Relaxed crystal structures

NaYFe2C4 (Amm2), relaxed in r2SCAN:
{"group": "Amm2", "cell": {"a": 7.346, "b": 4.573, "c": 6.019}, "sites": [["Y", "2a", 0, 0, 0], ["Na", "2b", 0.5, 0, 0.0039], ["Fe", "4c", 0.2333, 0, 0.605], ["C", "8f", 0.2364, 0.1487, 0.2955]]}

LuMnC2 (P63/mmc), relaxed in PBEsol:
{"group": "P6_3/mmc", "cell": {"a": 3.308, "c": 9.093}, "sites": [["Lu", "2a", 0, 0, 0], ["Mn", "2c", "1/3", "2/3", 0.25], ["C", "4f", "1/3", "2/3", 0.6692]]}

CaY2CrFe2C6 (Amm2), relaxed in r2SCAN:
{"group": "Amm2", "cell": {"a": 11.068, "b": 4.594, "c": 6}, "sites": [["Ca", "2b", 0.5, 0, 0], ["Y", "4c", 0.1666, 0, 0.0014], ["Cr", "2a", 0, 0, 0.5967], ["Fe", "4c", 0.3266, 0, 0.6003], ["C", "4d", 0, 0.1556, 0.2809], ["C", "8f", 0.3283, 0.1506, 0.2918]]}

YFeBC (Pmc21), relaxed in r2SCAN:
{"group": "Pmc2_1", "cell": {"a": 3.602, "b": 4.742, "c": 6.11}, "sites": [["Y", "2a", 0, 0.2344, 0], ["Fe", "2b", 0.5, 0.2454, 0.5981], ["B", "2b", 0.5, 0.4046, 0.2922], ["C", "2b", 0.5, 0.0889, 0.2946]]}

LuFeBC (Pmc21), relaxed in r2SCAN:
{"group": "Pmc2_1", "cell": {"a": 3.448, "b": 4.697, "c": 6.04}, "sites": [["Lu", "2a", 0, 0.2325, 0], ["Fe", "2b", 0.5, 0.2469, 0.5991], ["B", "2b", 0.5, 0.4065, 0.2926], ["C", "2b", 0.5, 0.0868, 0.2943]]}

LuFeBC (Pm), relaxed in r2SCAN:
{"group": "Pm", "cell": {"a": 3.824, "b": 3.457, "c": 3.817, "beta": 104.54}, "sites": [["Lu", "1a", 0, 0, 0], ["Fe", "1b", 0.5973, 0.5, 0.399], ["B", "1b", 0.4403, 0.5, 0.855], ["C", "1b", 0.1211, 0.5, 0.5329]]}

Ca3Lu2CrFe4C10 (Amm2), relaxed in PBEsol:
{"group": "Amm2", "cell": {"a": 18.39, "b": 4.503, "c": 5.76}, "sites": [["Ca", "2b", 0.5, 0, 0], ["Ca", "4c", 0.2927, 0, -0.0014], ["Lu", "4c", 0.0967, 0, 0.0008], ["Cr", "2a", 0, 0, 0.5974], ["Fe", "4c", 0.1843, 0, 0.6052], ["Fe", "4c", 0.3957, 0, 0.608], ["C", "4d", 0, 0.1601, 0.2801], ["C", "8f", 0.1878, 0.1561, 0.29], ["C", "8f", 0.3958, 0.1546, 0.2868]]}

Ca3Lu2CrFe4C10 (Amm2), relaxed in r2SCAN:
{"group": "Amm2", "cell": {"a": 18.182, "b": 4.581, "c": 5.989}, "sites": [["Ca", "2b", 0.5, 0, 0], ["Ca", "4c", 0.2956, 0, -0.0006], ["Lu", "4c", 0.0971, 0, -0.0019], ["Cr", "2a", 0, 0, 0.5965], ["Fe", "4c", 0.1881, 0, 0.6002], ["Fe", "4c", 0.3983, 0, 0.6017], ["C", "4d", 0, 0.1558, 0.2805], ["C", "8f", 0.1893, 0.1512, 0.2912], ["C", "8f", 0.3974, 0.1487, 0.2923]]}
